Relaxed point defects in RuSi (P213)

Each is one defect in a periodic cell, named by the atoms that it adds and removes. Nearby atoms may have rearranged, and its site needn't be the most stable one. Unless it was free, the lattice is the bulk crystal's, which may come from another functional.

Al in place of one Si atom (AlRu80Si79, charge -1), relaxed in r2SCAN:
160
Lattice="4.7053 9.4105 9.4105 9.4105 -4.7053 9.4105 4.7053 9.4105 -9.4105" pbc="T T T"
Ru 6.483 8.829 -6.497
Si 5.109 7.467 -5.12
Si 7.468 8.996 -4.298
Si 7.473 13.702 -4.294
Ru 5.266 5.265 -4.14
Ru 5.265 9.964 -4.137
Ru 4.136 7.614 -2.914
Ru 8.842 7.622 -2.921
Ru 8.852 12.333 -2.908
Si 6.641 6.642 -2.77
Si 6.646 11.349 -2.773
Si 4.288 5.11 -1.934
Si 8.993 5.116 -1.942
Si 8.993 9.824 -1.941
Si 8.998 14.53 -1.94
Ru 6.491 4.138 -1.789
Ru 6.489 8.842 -1.787
Ru 11.194 8.849 -1.791
Ru 2.914 1.78 -0.581
Ru 7.621 6.493 -0.569
Ru 12.309 6.497 -0.578
Ru 7.616 11.197 -0.566
Si 5.114 2.763 -0.416
Si 5.112 7.466 -0.416
Si 9.822 7.468 -0.419
Si 9.82 12.176 -0.418
Si 2.751 4.261 0.438
Si 7.469 4.291 0.413
Si 12.172 4.288 0.409
Si 7.468 8.995 0.411
Si 12.173 8.997 0.406
Si 7.468 13.7 0.412
Ru 0.505 0.504 0.507
Ru 5.274 5.273 0.569
Ru 9.968 5.263 0.564
Ru 5.266 9.973 0.565
Ru 9.972 9.973 0.564
Ru 9.972 14.673 0.561
Ru 4.186 2.924 1.788
Ru 8.844 2.91 1.784
Ru 4.138 7.624 1.784
Ru 8.844 7.621 1.784
Ru 13.534 7.619 1.778
Ru 8.842 12.326 1.786
Ru 8.831 17.014 1.791
Al 1.915 1.914 1.914
Si 6.639 1.94 1.938
Si 6.645 6.643 1.938
Si 11.343 6.639 1.934
Si 6.641 11.348 1.936
Si 11.348 11.348 1.935
Si 11.346 16.049 1.933
Si 13.712 5.123 2.741
Si 4.26 0.436 2.751
Si 4.289 5.115 2.769
Si 8.995 5.113 2.766
Si 8.995 9.821 2.765
Si 13.7 9.817 2.764
Si 8.993 14.527 2.765
Ru 6.506 4.147 2.923
Ru 11.195 4.136 2.916
Ru 6.492 8.845 2.915
Ru 11.194 8.844 2.915
Ru 11.194 13.549 2.916
Ru 7.623 1.786 4.139
Ru 12.321 1.783 4.145
Ru 7.625 6.496 4.14
Ru 12.331 6.49 4.132
Ru 7.62 11.196 4.137
Ru 12.325 11.197 4.136
Ru 12.324 15.9 4.137
Ru 2.923 1.79 4.184
Si 5.116 2.767 4.287
Si 9.823 2.762 4.291
Si 5.119 7.472 4.291
Si 9.826 7.468 4.288
Si 14.551 7.456 4.258
Si 9.821 12.174 4.289
Si 14.528 12.176 4.287
Si 7.466 -0.415 5.115
Si 7.473 4.294 5.12
Si 12.181 4.29 5.114
Si 7.47 8.996 5.119
Si 12.181 8.995 5.112
Si 7.467 13.699 5.12
Si 12.173 13.701 5.117
Ru 5.273 0.566 5.275
Ru 9.972 0.559 5.274
Ru 5.272 5.27 5.271
Ru 9.978 5.265 5.269
Ru 5.264 9.973 5.265
Ru 9.975 9.972 5.268
Ru 14.681 9.979 5.274
Ru 14.676 14.679 5.267
Ru 8.84 -1.79 6.49
Ru 8.847 2.915 6.492
Ru 4.138 7.622 6.491
Ru 8.852 7.618 6.489
Ru 13.557 7.617 6.477
Ru 8.843 12.325 6.488
Ru 13.547 12.327 6.489
Si 6.638 -2.763 6.636
Si 6.643 1.941 6.641
Si 6.649 6.64 6.64
Si 11.357 6.642 6.635
Si 6.639 11.346 6.638
Si 11.348 11.348 6.64
Si 16.055 11.349 6.64
Si 11.347 1.931 6.65
Si 8.995 0.405 7.476
Si 8.999 5.117 7.47
Si 13.7 5.113 7.469
Si 8.998 9.815 7.469
Si 13.7 9.817 7.466
Ru 11.195 -0.573 7.627
Ru 6.496 4.142 7.621
Ru 11.199 4.136 7.623
Ru 6.498 8.834 7.606
Ru 11.203 8.842 7.615
Ru 15.9 8.843 7.622
Ru 15.898 13.548 7.619
Ru 7.617 1.79 8.843
Ru 7.623 6.493 8.842
Ru 12.326 6.492 8.84
Ru 12.327 11.195 8.84
Ru 17.027 11.194 8.842
Ru 12.322 1.775 8.851
Si 9.829 -1.965 9.007
Si 9.821 2.763 8.995
Si 5.113 7.469 8.992
Si 9.819 7.475 8.994
Si 14.525 7.469 8.992
Si 14.526 12.172 8.992
Si 7.47 4.293 9.821
Si 12.174 4.291 9.823
Si 7.446 9.01 9.831
Si 12.173 8.997 9.82
Ru 9.966 0.566 9.973
Ru 9.973 5.27 9.975
Ru 9.977 9.969 9.968
Ru 14.676 9.969 9.975
Ru 8.842 2.919 11.195
Ru 8.838 7.626 11.194
Ru 13.545 7.621 11.195
Si 11.35 1.935 11.349
Si 11.342 6.65 11.347
Si 16.047 11.344 11.35
Si 8.994 5.119 12.174
Si 13.698 5.117 12.175
Si 13.696 9.819 12.176
Ru 11.2 -0.52 12.335
Ru 11.196 4.142 12.322
Ru 15.899 8.843 12.327
Ru 11.185 8.851 12.323
Ru 12.322 6.496 13.547
Ru 12.332 1.801 13.556
Si 9.816 7.476 13.697
Si 14.523 7.471 13.7
Si 12.172 4.293 14.527
Si 13.698 5.114 16.88

One interstitial He atom (HeRu32Si32), relaxed in r2SCAN with the lattice free:
65
Lattice="9.4372 0.0107 0.0107 0.0107 9.4372 -0.0107 0.0107 -0.0107 9.4371" pbc="T T T"
Si 7.499 4.351 0.419
Si 2.928 4.489 0.394
Si 7.499 9.038 0.413
Si 2.788 9.052 0.398
Ru 0.568 0.609 0.558
Ru 5.294 0.581 0.591
Ru 5.303 5.326 0.577
Ru 0.611 5.353 0.569
He 1.645 3.104 0.726
Ru 4.14 2.936 1.803
Ru 8.833 2.958 1.77
Ru 4.155 7.679 1.803
Ru 8.881 7.685 1.798
Si 6.651 1.973 1.961
Si 1.962 6.687 1.962
Si 6.686 6.692 1.958
Si 1.977 1.821 2.111
Si 4.332 0.432 2.798
Si 9.02 0.446 2.768
Si 4.314 5.136 2.788
Si 9.052 5.145 2.766
Ru 6.512 4.176 2.937
Ru 1.804 8.883 2.937
Ru 6.531 8.885 2.935
Ru 1.802 4.138 2.975
Ru 7.674 6.523 4.145
Ru 2.968 1.784 4.218
Ru 7.656 1.817 4.155
Ru 2.943 6.523 4.151
Si 0.409 2.787 4.308
Si 5.159 2.792 4.319
Si 0.423 7.501 4.303
Si 5.15 7.507 4.299
Si 7.505 4.337 5.133
Si 2.777 9.029 5.149
Si 7.519 9.047 5.129
Si 2.786 4.329 5.156
Ru 0.568 0.594 5.3
Ru 5.318 0.588 5.303
Ru 0.583 5.305 5.295
Ru 5.312 5.313 5.287
Ru 4.179 2.959 6.514
Ru 8.871 2.956 6.516
Ru 4.172 7.67 6.49
Ru 8.884 7.666 6.506
Si 1.968 6.687 6.649
Si 1.972 1.961 6.673
Si 6.659 1.983 6.661
Si 6.69 6.678 6.669
Si 4.335 0.414 7.484
Si 9.02 0.417 7.501
Si 4.328 5.166 7.476
Si 9.061 5.166 7.504
Ru 1.801 8.882 7.629
Ru 6.527 8.869 7.646
Ru 1.824 4.171 7.668
Ru 6.518 4.181 7.664
Ru 2.996 1.753 8.822
Ru 2.976 6.586 8.84
Ru 7.601 1.781 8.854
Si 0.271 2.761 8.88
Ru 7.674 6.53 8.876
Si 5.145 2.777 9.031
Si 0.431 7.524 9.021
Si 5.168 7.527 9.041
